Relaxed structures from a DFT study of these cases:
- an O vacancy with added 2 H near the interface of amorphous HfO2 on amorphous InGa3Zn2O8
- an O vacancy near the interface of amorphous HfO2 on amorphous InGa3Zn2O8

They can include metastable forms and reference structures, such as a clean host or a free molecule. Learned potentials proposed many of the starting structures, and made any amorphous part.

A periodic cell (Ga30H2Hf40In10O159Zn20, charge +1, net moment 1 μB), relaxed in HSE06:
261
Lattice="11 0 0 0 11 0 0 0 25.96" pbc="T T T"
Ga 0.899 4.858 0.191
O 0.663 1.333 0.355
Ga 1.835 9.35 0.549
O 4.295 10.994 0.644
O 4.533 5.753 0.711
O 0.635 7.981 0.766
O 10.292 5.835 0.932
O 3.484 8.472 0.892
Zn 4.768 1.894 1.005
In 9.752 2.453 1.094
O 7.711 9.968 1.319
Zn 7.296 0.86 1.726
O 1.847 5.493 1.686
O 7.193 5.872 1.715
Zn 7.093 7.972 1.8
In 9.778 9.831 1.852
O 1.011 10.345 1.915
Ga 1.394 1.283 2.126
O 6.228 2.62 2.135
Zn 5.726 4.583 2.113
Ga 4.501 9.784 2.091
O 3.146 2.021 2.179
Ga 0.514 6.761 2.264
O 9.064 7.79 2.329
O 0.58 3.016 2.374
In 3.465 6.775 2.444
O 9.341 0.875 2.464
O 8.888 3.723 2.538
Ga 8.901 5.603 2.541
Zn 2.635 3.835 2.707
O 5.214 8.081 2.854
O 5.754 0.053 2.982
O 1.707 7.857 3.136
O 4.228 4.928 3.37
O 3.317 10.167 3.449
O 10.594 5.776 3.541
Zn 7.562 2.849 3.638
Zn 4.021 1.002 3.71
Ga 1.488 9.661 3.722
Ga 0.163 4.053 3.877
O 10.277 9.65 3.985
O 1.151 0.745 4.054
O 8.178 6.057 4.292
In 10.059 0.795 4.499
In 9.032 7.964 4.487
Ga 6.723 10.65 4.47
O 1.894 4.254 4.56
Ga 5.423 7.891 4.707
O 7.077 8.886 4.668
O 7.98 0.991 4.917
O 3.436 6.912 4.881
O 10.223 2.956 5.014
O 6.579 3.573 5.083
Ga 3.437 5.075 5.157
O 3.665 1.929 5.294
Ga 7.185 5.203 5.534
O 1.586 9.321 5.582
O 5.856 6.438 5.701
O 5.851 0.216 5.991
In 1.866 1.248 6.012
Zn 5.028 2.93 6.148
Ga 2.729 8.042 6.12
O 4.542 8.701 6.346
O 10.757 0.324 6.543
O 9.675 7.911 6.458
Ga 7.394 1.147 6.746
Zn 10.973 9.32 6.664
Ga 10.398 3.396 6.783
O 4.032 4.545 6.847
Ga 4.691 10.395 7.105
O 1.002 2.643 7.306
O 10.471 5.147 7.258
O 7.867 5.203 7.275
O 2.985 0.011 7.416
Zn 5.588 7.21 7.407
O 9.016 2.33 7.538
O 6.234 2.329 7.579
Ga 9.066 6.61 7.603
O 2.005 7.456 7.712
O 8.217 10.771 7.763
Ga 9.84 0.64 8.156
Zn 0.878 5.907 8.195
O 7.316 7.638 8.245
In 7.628 3.615 8.648
O 0.347 9.798 8.656
O 5.679 10.375 8.67
Ga 4.136 4.671 8.77
Ga 7.403 9.407 8.815
O 4.485 6.662 8.919
Ga 2.125 10.334 8.897
Zn 1.695 2.629 9.024
Zn 5.327 1.665 9.235
O 3.687 2.893 9.216
O 10.131 6.889 9.202
Ga 2.772 7.394 9.456
O 5.946 4.603 9.63
O 2.303 5.471 9.56
O 3.358 9.187 9.685
O 1.9 0.763 9.996
O 9.833 0.992 9.98
Ga 10.65 8.671 9.984
O 7.089 2.059 10.059
O 8.861 9.292 10.075
In 6.243 6.623 10.193
O 8.783 4.159 10.464
O 6.333 8.809 10.537
Ga 4.859 9.963 10.478
O 1.27 7.846 10.625
Ga 9.489 5.866 10.662
O 1.025 3.151 10.75
O 4.761 0.749 10.884
Ga 8.248 0.975 10.944
Zn 0.397 0.417 11.096
O 8.069 6.836 11.193
In 3.151 2.002 11.294
Ga 1.74 4.834 11.304
Zn 7.093 3.528 11.498
Ga 7.912 8.746 11.634
O 10.947 5.392 11.654
O 3.358 4.022 11.775
O 10.903 9.58 11.84
In 10.172 3.193 12.044
O 5.082 6.558 11.961
O 7.808 10.668 12.19
O 8.2 2.119 12.476
Ga 1.003 8.071 12.503
O 4.652 9.578 12.494
Ga 4.605 4.952 12.644
O 10.751 1.235 12.718
O 2.056 6.34 12.847
H 5.353 10.179 12.769
O 2.539 0.999 13.007
O 5.972 3.762 13.013
Zn 9.759 10.566 13.117
Zn 5.732 7.846 13.23
O 0.987 3.648 13.366
O 7.578 8.294 13.38
O 10.526 7.409 13.453
Zn 3.167 10.272 13.615
O 9.436 4.458 13.661
Hf 0.21 5.519 13.838
Hf 7.179 1.049 14.013
O 2.041 8.67 13.999
Hf 1.173 1.87 14.227
O 4.352 5.266 14.482
Zn 8.881 7.384 14.512
Hf 3.121 6.929 14.691
O 8.664 10.986 14.732
H 5.173 1.972 14.879
O 4.894 7.98 14.946
Hf 5.858 3.976 15.134
O 10.336 2.394 15.248
O 7.558 2.597 15.178
O 6.002 10.716 15.166
O 0.454 0.046 15.283
O 1.644 5.701 15.328
O 3.106 10.593 15.526
O 7.25 5.257 15.617
O 2.376 2.486 15.685
Hf 9.116 4.041 15.677
O 10.111 5.842 15.654
O 8.03 7.982 16.132
Hf 9.782 0.759 16.179
Hf 6.194 8.831 16.342
Hf 1.453 9.517 16.267
Hf 4.574 0.605 16.411
O 2.636 7.731 16.575
O 10.948 8.07 16.734
O 5.408 3.941 17.067
O 0.098 3.96 17.087
Hf 0.685 6.178 17.05
Hf 1.936 3.084 17.467
O 8.475 4.284 17.615
O 5.529 7.3 17.559
O 4.826 9.852 17.55
O 10.23 10.329 17.57
O 6.074 1.204 17.679
Hf 6.873 5.643 17.78
Hf 9.127 8.496 17.806
O 9.453 1.782 17.906
O 7.466 9.721 17.923
O 3.577 1.825 17.962
O 2.279 5.012 18.003
O 2.207 10.05 17.963
Hf 3.655 8.133 18.413
O 1.039 1.623 18.555
O 8.244 6.846 18.676
Hf 5.379 2.842 18.838
Hf 10.033 3.632 18.849
O 10.766 5.76 18.875
O 1.683 7.594 19.055
Hf 6.615 0.057 19.341
Hf 10.248 0.446 19.283
Hf 2.781 0.439 19.426
O 6.107 4.786 19.401
O 10.125 8.409 19.6
O 3.866 6.505 19.663
O 7.039 2.129 19.85
Hf 1.812 5.692 19.925
O 4.76 0.951 20.027
O 3.531 9.466 20.036
O 0.86 3.861 20.142
O 8.859 4.514 20.199
O 0.897 10.738 20.25
O 8.518 10.828 20.163
O 4.252 3.447 20.43
Hf 9.474 6.465 20.442
O 9.965 2.112 20.465
Hf 0.902 8.745 20.606
O 6.277 9.802 20.98
O 2.436 1.633 21.117
Hf 4.768 5.344 21.159
O 0.414 6.745 21.294
O 8.124 7.681 21.341
Hf 7.68 3.303 21.366
Hf 0.643 2.374 21.534
O 2.693 5.589 21.732
Hf 4.475 9.058 21.867
Hf 8.21 9.621 21.857
Hf 4.276 2.035 22.034
O 6.647 4.916 21.974
O 5.363 7.192 22.002
O 10.353 9.471 21.979
O 2.36 8.414 22.08
O 9.129 5.63 22.411
O 6.28 2.163 22.521
O 4.266 10.975 22.516
O 4.277 3.989 22.898
Hf 7.278 6.67 22.946
O 8.737 2.83 22.998
O 0.509 3.535 23.109
Hf 1.693 6.763 23.092
O 0.483 0.971 23.208
O 7.297 8.695 23.511
O 8.76 10.751 23.524
Hf 10.761 10.178 23.798
Hf 9.662 4.428 23.933
O 3.198 1.718 24.012
O 0.387 8.207 23.957
O 4.325 8.93 24.007
Hf 7.127 2.204 24.445
O 3.165 6.374 24.387
O 0.359 5.798 24.505
O 5.847 5.972 24.464
Hf 3.951 10.862 24.553
O 6.106 0.301 24.677
Hf 1.299 2.209 24.664
O 8.576 6.473 24.681
Hf 4.183 4.496 24.793
O 1.929 10.282 24.935
O 8.058 3.91 25.121
Hf 7.548 9.975 25.166
O 5.436 3 25.4
Hf 10.245 7.366 25.396
Hf 4.685 7.468 25.368
O 10.712 3.498 25.527
O 2.363 3.844 25.456
O 9.668 9.407 25.535
Zn 7.241 5.495 25.821
O 8.234 1.261 25.887
O 6.351 8.377 25.951
